Relaxed structures: Pm-3m Cu3Au(100) on Im-3m Ta(100)

4 cells of Cu3Au(100) on 5 of Ta(100), with [001] along [02-1]; the film is strained by −1.2% and −1.2% in the plane and +1.5% along its normal. The learned potential PET-MAD placed the film on the substrate, for up to three pairs of terminations. DFT then relaxed up to 6 Å on each side of the interface, with the rest of the substrate held and the rest of the film rigid, and the same atoms of each slab alone.

The interface (16 Au, 48 Cu and 35 Ta atoms), relaxed in r2SCAN+rVV10:
99
Lattice="3.294 6.588 0 -6.588 3.294 0 0 0 38.4" pbc="T T F"
Ta -3.3 3.293 6.765
Ta -0.006 3.293 6.765
Ta -3.3 6.587 6.765
Ta -0.006 6.587 6.765
Ta 3.288 6.587 6.765
Ta -1.651 1.644 8.205
Ta -4.945 4.938 8.205
Ta -1.651 4.938 8.205
Ta 1.643 4.938 8.205
Ta -1.651 8.232 8.205
Ta -3.296 3.292 9.871
Ta -0.002 3.292 9.871
Ta -3.296 6.586 9.871
Ta -0.002 6.586 9.871
Ta 3.292 6.586 9.871
Ta -1.647 1.647 11.549
Ta -4.941 4.941 11.549
Ta -1.647 4.941 11.549
Ta 1.647 4.941 11.549
Ta -1.647 8.235 11.549
Ta -3.292 3.307 13.247
Ta 0.008 3.29 13.239
Ta -3.299 6.599 13.234
Ta -0.007 6.594 13.247
Ta -3.287 9.876 13.237
Ta -1.66 1.645 14.849
Ta -4.901 4.922 14.893
Ta 1.646 4.932 14.876
Ta -1.654 4.953 14.873
Ta -1.653 8.272 14.887
Ta -0.006 3.191 16.373
Ta -0.016 6.604 16.39
Ta -0.021 0.021 16.453
Ta -3.211 3.348 16.49
Ta -3.301 6.628 16.497
Cu -1.534 8.409 17.781
Cu -1.633 1.571 17.878
Cu -1.493 4.879 17.853
Cu 1.283 4.867 17.889
Cu -4.861 4.951 18.026
Cu -0.095 6.928 18.948
Cu -3.485 9.119 18.943
Cu -0.16 3.129 19.021
Cu -2.703 6.612 19.008
Au -2.419 2.441 20.262
Au 1.893 3.915 20.386
Au -6.007 4.358 20.393
Cu -3.519 4.769 20.389
Au -0.954 5.169 20.441
Cu -1.681 8.333 20.414
Cu 1.478 6.474 20.678
Cu -2.65 6.51 22.127
Cu -0.266 7.33 22.228
Cu -3.394 8.907 22.227
Cu -4.314 3.198 22.259
Cu -1.045 1.543 22.356
Cu -1.931 3.975 22.389
Cu 0.635 4.859 22.418
Cu -5.092 5.647 22.39
Au -2.682 2.358 24.206
Cu -0.212 3.182 24.206
Au -5.976 4.005 24.206
Cu -3.506 4.829 24.206
Au -1.035 5.652 24.206
Cu 1.435 6.476 24.206
Au -4.329 7.299 24.206
Cu -1.859 8.123 24.206
Cu -1.035 1.535 26.097
Cu -4.329 3.182 26.097
Cu -1.859 4.005 26.097
Cu 0.612 4.829 26.097
Cu -5.153 5.652 26.097
Cu -2.682 6.476 26.097
Cu -0.212 7.299 26.097
Cu -3.506 8.946 26.097
Au -2.682 2.358 27.966
Cu -0.212 3.181 27.976
Au -5.976 4.005 27.966
Cu -3.506 4.828 27.976
Au -1.035 5.652 27.966
Cu 1.435 6.475 27.976
Au -4.329 7.299 27.966
Cu -1.859 8.122 27.976
Cu -1.036 1.53 29.852
Cu -4.33 3.177 29.852
Cu -1.858 4.002 29.852
Cu 0.611 4.824 29.852
Cu -5.152 5.649 29.852
Cu -2.683 6.471 29.852
Cu -0.211 7.296 29.852
Cu -3.505 8.943 29.852
Cu -0.212 3.179 31.605
Cu -3.506 4.826 31.605
Cu 1.435 6.473 31.605
Cu -1.859 8.12 31.605
Au -2.683 2.357 31.743
Au -5.977 4.004 31.743
Au -1.036 5.651 31.743
Au -4.33 7.298 31.743

The strained slab of Pm-3m Cu3Au(100) alone (16 Au and 48 Cu atoms), relaxed in r2SCAN+rVV10:
64
Lattice="3.294 6.588 0 -6.588 3.294 0 0 0 26.88" pbc="T T F"
Cu -1.024 1.519 6.871
Cu -4.317 3.166 6.871
Cu -1.847 3.991 6.87
Cu 0.623 4.813 6.871
Cu -5.141 5.638 6.87
Cu -2.671 6.46 6.871
Cu -0.2 7.285 6.87
Cu -3.494 8.932 6.87
Au -2.669 2.344 8.714
Cu -0.2 3.167 8.692
Au -5.963 3.991 8.714
Cu -3.494 4.814 8.692
Au -1.022 5.638 8.714
Cu 1.447 6.461 8.692
Au -4.316 7.285 8.714
Cu -1.847 8.108 8.692
Cu -1.022 1.521 10.595
Cu -4.316 3.168 10.595
Cu -1.848 3.992 10.595
Cu 0.625 4.815 10.595
Cu -5.142 5.639 10.595
Cu -2.669 6.462 10.595
Cu -0.201 7.286 10.595
Cu -3.495 8.933 10.595
Au -2.668 2.344 12.473
Cu -0.197 3.168 12.473
Au -5.962 3.991 12.473
Cu -3.491 4.815 12.473
Au -1.021 5.638 12.473
Cu 1.45 6.462 12.473
Au -4.315 7.285 12.473
Cu -1.844 8.109 12.473
Cu -1.021 1.521 14.364
Cu -4.315 3.168 14.364
Cu -1.844 3.991 14.364
Cu 0.626 4.815 14.364
Cu -5.138 5.638 14.364
Cu -2.668 6.462 14.364
Cu -0.197 7.285 14.364
Cu -3.491 8.932 14.364
Au -2.668 2.344 16.233
Cu -0.197 3.167 16.243
Au -5.962 3.991 16.233
Cu -3.491 4.814 16.243
Au -1.021 5.638 16.233
Cu 1.45 6.461 16.243
Au -4.315 7.285 16.233
Cu -1.844 8.108 16.243
Cu -1.021 1.516 18.119
Cu -4.315 3.163 18.119
Cu -1.844 3.988 18.119
Cu 0.626 4.81 18.119
Cu -5.138 5.635 18.119
Cu -2.668 6.457 18.119
Cu -0.197 7.282 18.119
Cu -3.491 8.929 18.119
Cu -0.197 3.165 19.872
Cu -3.491 4.812 19.872
Cu 1.45 6.459 19.872
Cu -1.844 8.106 19.872
Au -2.668 2.343 20.01
Au -5.963 3.99 20.01
Au -1.021 5.637 20.01
Au -4.316 7.284 20.01

The interface (16 Au, 48 Cu and 35 Ta atoms), relaxed in r2SCAN+rVV10:
99
Lattice="3.294 6.588 0 -6.588 3.294 0 0 0 38.4" pbc="T T F"
Ta -3.3 3.293 6.678
Ta -0.006 3.293 6.678
Ta -3.3 6.587 6.678
Ta -0.006 6.587 6.678
Ta 3.288 6.587 6.678
Ta -1.651 1.644 8.117
Ta -4.945 4.938 8.117
Ta -1.651 4.938 8.117
Ta 1.643 4.938 8.117
Ta -1.651 8.232 8.117
Ta -3.296 3.292 9.784
Ta -0.002 3.292 9.784
Ta -3.296 6.586 9.784
Ta -0.002 6.586 9.784
Ta 3.292 6.586 9.784
Ta -1.647 1.647 11.462
Ta -4.941 4.941 11.462
Ta -1.647 4.941 11.462
Ta 1.647 4.941 11.462
Ta -1.647 8.235 11.462
Ta -6.572 3.31 13.148
Ta -3.299 6.573 13.143
Ta -0.015 6.609 13.132
Ta -3.281 3.297 13.159
Ta -0.009 3.297 13.156
Ta 1.615 4.939 14.719
Ta -1.588 1.693 14.79
Ta -4.978 4.944 14.801
Ta -1.659 4.965 14.83
Ta -1.636 8.231 14.768
Ta 3.224 6.49 16.299
Ta -3.364 6.618 16.323
Ta 0.059 6.608 16.32
Ta -3.26 3.267 16.351
Ta 0.043 3.479 16.525
Cu -1.597 8.272 17.733
Au -5 4.767 17.912
Au -1.516 1.758 18.046
Cu -1.879 4.885 17.961
Au 0.426 5.67 18.75
Cu 3.047 6.192 18.836
Au -3.374 6.935 18.976
Cu -3.452 3.075 19.103
Cu 0.635 3.243 19.48
Cu -1.523 3.729 20.316
Cu 0.671 7.648 20.387
Cu -3.948 5.027 20.474
Cu -1.466 6.19 20.497
Cu -1.916 8.678 20.454
Cu -0.018 1.184 20.572
Cu 1.928 5.048 20.691
Cu 0.94 3.001 22.106
Au -1.542 2.22 22.43
Au -4.845 3.784 22.444
Au 0.092 5.435 22.392
Au -3.182 7.106 22.364
Cu -2.391 4.655 22.475
Cu -0.7 7.912 22.491
Cu 2.572 6.335 22.572
Cu 0.101 1.348 24.322
Cu -3.193 2.995 24.322
Cu -0.723 3.818 24.322
Cu 1.748 4.642 24.322
Cu -4.017 5.465 24.322
Cu -1.546 6.289 24.322
Cu 0.924 7.112 24.322
Cu -2.37 8.759 24.322
Au -1.546 2.171 26.212
Cu 0.924 2.995 26.212
Au -4.84 3.818 26.212
Cu -2.37 4.642 26.212
Au 0.101 5.465 26.212
Cu 2.571 6.289 26.212
Au -3.193 7.112 26.212
Cu -0.723 7.936 26.212
Cu 0.099 1.347 28.091
Cu -3.195 2.994 28.091
Cu -0.73 3.821 28.091
Cu 1.746 4.641 28.091
Cu -4.024 5.468 28.091
Cu -1.548 6.288 28.091
Cu 0.917 7.115 28.091
Cu -2.377 8.762 28.091
Au -1.545 2.172 29.976
Cu 0.923 2.995 29.985
Au -4.839 3.819 29.976
Cu -2.371 4.642 29.985
Au 0.102 5.466 29.976
Cu 2.57 6.289 29.985
Au -3.192 7.113 29.976
Cu -0.724 7.936 29.985
Cu 0.099 1.346 31.815
Cu -3.195 2.993 31.815
Cu -0.724 3.818 31.815
Cu 1.746 4.64 31.815
Cu -4.018 5.465 31.815
Cu -1.548 6.287 31.815
Cu 0.923 7.112 31.815
Cu -2.371 8.759 31.815

The strained slab of Pm-3m Cu3Au(100) alone (16 Au and 48 Cu atoms), relaxed in r2SCAN+rVV10:
64
Lattice="3.294 6.588 0 -6.588 3.294 0 0 0 26.88" pbc="T T F"
Au -1.545 2.18 6.841
Au -4.839 3.827 6.841
Au 0.102 5.475 6.841
Au -3.192 7.122 6.841
Cu 0.926 3.004 6.968
Cu -2.368 4.651 6.968
Cu 2.573 6.298 6.968
Cu -0.721 7.945 6.968
Cu 0.102 1.357 8.735
Cu -3.192 3.004 8.735
Cu -0.722 3.828 8.735
Cu 1.749 4.651 8.735
Cu -4.016 5.475 8.735
Cu -1.545 6.298 8.735
Cu 0.925 7.122 8.735
Cu -2.369 8.769 8.735
Au -1.544 2.181 10.621
Cu 0.926 3.004 10.608
Au -4.839 3.828 10.621
Cu -2.368 4.651 10.608
Au 0.103 5.475 10.621
Cu 2.573 6.298 10.608
Au -3.192 7.122 10.621
Cu -0.721 7.945 10.608
Cu 0.103 1.357 12.516
Cu -3.191 3.004 12.516
Cu -0.721 3.828 12.516
Cu 1.75 4.651 12.516
Cu -4.015 5.475 12.516
Cu -1.544 6.298 12.516
Cu 0.926 7.122 12.516
Cu -2.368 8.769 12.516
Au -1.544 2.181 14.406
Cu 0.926 3.004 14.406
Au -4.838 3.828 14.406
Cu -2.368 4.651 14.406
Au 0.103 5.475 14.406
Cu 2.573 6.298 14.406
Au -3.191 7.122 14.406
Cu -0.721 7.945 14.406
Cu 0.101 1.356 16.285
Cu -3.193 3.003 16.285
Cu -0.728 3.83 16.285
Cu 1.748 4.65 16.285
Cu -4.022 5.477 16.285
Cu -1.546 6.297 16.285
Cu 0.919 7.124 16.285
Cu -2.375 8.771 16.285
Au -1.543 2.181 18.169
Cu 0.925 3.004 18.179
Au -4.837 3.828 18.169
Cu -2.369 4.651 18.179
Au 0.104 5.475 18.169
Cu 2.572 6.298 18.179
Au -3.19 7.122 18.169
Cu -0.722 7.945 18.179
Cu 0.101 1.355 20.009
Cu -3.194 3.002 20.009
Cu -0.723 3.827 20.009
Cu 1.748 4.649 20.009
Cu -4.016 5.474 20.009
Cu -1.547 6.296 20.009
Cu 0.924 7.121 20.009
Cu -2.369 8.768 20.009
